Relaxed crystal structures

Pb2Se5 (C2), relaxed in r2SCAN+rVV10:
{"group": "C2", "cell": {"a": 21.091, "b": 4.201, "c": 4.614, "beta": 102.41}, "sites": [["Pb", "4c", 0.1778, 0, 0.7141], ["Se", "2a", 0, 0.8766, 0], ["Se", "4c", 0.045, 0.5118, 0.3825], ["Se", "4c", 0.1849, 0.5102, 0.1785]]}

PbSe4 (P1), relaxed in r2SCAN+rVV10:
{"group": "P1", "cell": {"a": 4.808, "b": 4.173, "c": 14.49, "alpha": 90.03, "beta": 79.54, "gamma": 89.83}, "sites": [["Pb", "1a", 0.057, 0.5, 0.106], ["Pb", "1a", 0.6681, -0.0014, 0.8995], ["Se", "1a", 0.484, 0.0012, 0.0968], ["Se", "1a", 0.0806, 0.5007, 0.9093], ["Se", "1a", 1.032, 0.006, 0.3055], ["Se", "1a", 0.3421, 0.3605, 0.3659], ["Se", "1a", 0.6395, 0.0074, 0.4315], ["Se", "1a", 0.9157, 0.5122, 0.586], ["Se", "1a", 0.2129, 0.8662, 0.6511], ["Se", "1a", 0.522, 0.5078, 0.7126]]}

Pb2Se5 (P21212), relaxed in r2SCAN+rVV10:
{"group": "P2_12_12", "cell": {"a": 20.38, "b": 4.697, "c": 4.189}, "sites": [["Pb", "4c", 0.1761, 0.5776, 0.2453], ["Se", "4c", 0.1858, 0.0032, 0.7515], ["Se", "4c", 0.0452, 0.338, 0.748], ["Se", "2a", 0, 0, 0.1096]]}

PbSe4 (P21), relaxed in r2SCAN+rVV10:
{"group": "P2_1", "cell": {"a": 4.785, "b": 4.173, "c": 14.313, "beta": 97.98}, "sites": [["Pb", "2a", 0.7335, 0.5, 0.1064], ["Se", "2a", 0.3022, 0.0043, 0.0939], ["Se", "2a", 0.057, 0.0172, 0.2946], ["Se", "2a", 0.4254, 0.3769, 0.3551], ["Se", "2a", 0.7864, 0.0234, 0.4221]]}

PbSe4 (P212121), relaxed in r2SCAN+rVV10:
{"group": "P2_12_12_1", "cell": {"a": 4.779, "b": 4.178, "c": 28.806}, "sites": [["Pb", "4a", 0.0544, 0.4989, 0.05], ["Se", "4a", 0.4859, 0.0032, 0.0475], ["Se", "4a", 0.1414, 0.0067, 0.1489], ["Se", "4a", 0.4846, 0.3622, 0.1793], ["Se", "4a", 0.8181, 0.0078, 0.2115]]}

Pb2Se11 (P1), relaxed in r2SCAN+rVV10:
{"group": "P1", "cell": {"a": 4.814, "b": 4.148, "c": 18.774, "alpha": 90.2, "beta": 89.62, "gamma": 90.42}, "sites": [["Pb", "1a", 0.056, 0.539, 0.0785], ["Pb", "1a", 0.5592, 1.0366, 0.9246], ["Se", "1a", 0.4847, 0.0458, 0.0741], ["Se", "1a", 0.9879, 0.543, 0.929], ["Se", "1a", 0.1385, 0.0491, 0.2304], ["Se", "1a", 0.482, 0.4077, 0.2772], ["Se", "1a", 0.8132, 0.0543, 0.3261], ["Se", "1a", 0.1716, 0.5618, 0.4445], ["Se", "1a", 0.5085, -0.0774, 0.4919], ["Se", "1a", 0.8472, 0.5721, 0.5396], ["Se", "1a", 0.3489, 0.5558, 0.6765], ["Se", "1a", 1.0143, 0.9078, 0.7262], ["Se", "1a", 0.6701, 0.5477, 0.7718]]}

Pb2Se11 (P21212), relaxed in r2SCAN+rVV10:
{"group": "P2_12_12", "cell": {"a": 35.771, "b": 4.892, "c": 4.171}, "sites": [["Pb", "4c", 0.2079, 0.6324, 0.2485], ["Se", "4c", 0.2139, 0.0361, 0.7528], ["Se", "4c", 0.1351, 0.363, 0.7544], ["Se", "4c", 0.1107, 0.0211, 0.1086], ["Se", "4c", 0.0853, 0.6887, 0.7556], ["Se", "4c", 0.0247, 0.3376, 0.2524], ["Se", "2a", 0, 0, 0.6041]]}

Pb2Se11 (P21), relaxed in r2SCAN+rVV10:
{"group": "P2_1", "cell": {"a": 4.919, "b": 4.187, "c": 35.398, "beta": 89.89}, "sites": [["Pb", "2a", 0.1594, 0.2482, 0.3731], ["Pb", "2a", 0.6614, 0.75, 0.4589], ["Se", "2a", 0.5587, 0.7515, 0.3797], ["Se", "2a", 0.0548, 0.2492, 0.4522], ["Se", "2a", 0.1737, 0.7537, 0.0301], ["Se", "2a", 0.5101, 0.1043, 0.055], ["Se", "2a", 0.8468, 0.7532, 0.0797], ["Se", "2a", 0.1935, 0.2533, 0.1402], ["Se", "2a", 0.5302, 0.6047, 0.1647], ["Se", "2a", 0.8666, 0.2551, 0.1897], ["Se", "2a", 0.2138, 0.758, 0.2501], ["Se", "2a", 0.545, 0.1091, 0.2758], ["Se", "2a", 0.8862, 0.7564, 0.3001]]}

PbSe4 (P21), relaxed in r2SCAN+rVV10:
{"group": "P2_1", "cell": {"a": 4.864, "b": 4.183, "c": 27.833, "beta": 90.18}, "sites": [["Pb", "2a", 0.1529, 0.748, 0.3383], ["Pb", "2a", 0.658, 0.2505, 0.4475], ["Se", "2a", 0.5587, 0.2518, 0.3464], ["Se", "2a", 0.0573, 0.7498, 0.4391], ["Se", "2a", 0.1764, 0.7525, 0.0391], ["Se", "2a", 0.5149, 0.1057, 0.0705], ["Se", "2a", 0.8529, 0.7547, 0.1028], ["Se", "2a", 0.2072, 0.2577, 0.1808], ["Se", "2a", 0.5401, 0.6101, 0.2138], ["Se", "2a", 0.8827, 0.2551, 0.245]]}

PbSe4 (P212121), relaxed in r2SCAN+rVV10:
{"group": "P2_12_12_1", "cell": {"a": 4.828, "b": 4.167, "c": 28.135}, "sites": [["Pb", "4a", 0.8801, 0.4978, 0.0537], ["Se", "4a", 0.4694, 0.0025, 0.0461], ["Se", "4a", 0.1457, 0.0039, 0.1467], ["Se", "4a", 0.4885, 0.3613, 0.1777], ["Se", "4a", 0.8215, 0.008, 0.2108]]}

PbSe4 (P1), relaxed in r2SCAN+rVV10:
{"group": "P1", "cell": {"a": 4.802, "b": 4.144, "c": 21.763, "alpha": 84.91, "beta": 83.94, "gamma": 89}, "sites": [["Pb", "1a", 0.57, 0, 0], ["Pb", "1a", 0.0186, 0.4281, 0.1382], ["Pb", "1a", 0.1483, 0.5547, 0.8609], ["Se", "1a", 0.0108, 0.4892, -0.0006], ["Se", "1a", 0.4263, 0.9219, 0.1378], ["Se", "1a", 0.5548, 0.0472, 0.8621], ["Se", "1a", 0.7256, 0.939, 0.2627], ["Se", "1a", 0.3609, 0.2853, 0.3039], ["Se", "1a", 1.0105, 0.9147, 0.3469], ["Se", "1a", 0.5995, 0.379, 0.4504], ["Se", "1a", 0.2399, 0.7226, 0.4921], ["Se", "1a", 0.8816, 0.3547, 0.5334], ["Se", "1a", 0.3133, 0.2399, 0.6525], ["Se", "1a", 0.6225, 0.5679, 0.6965], ["Se", "1a", 0.948, 0.1817, 0.7366]]}
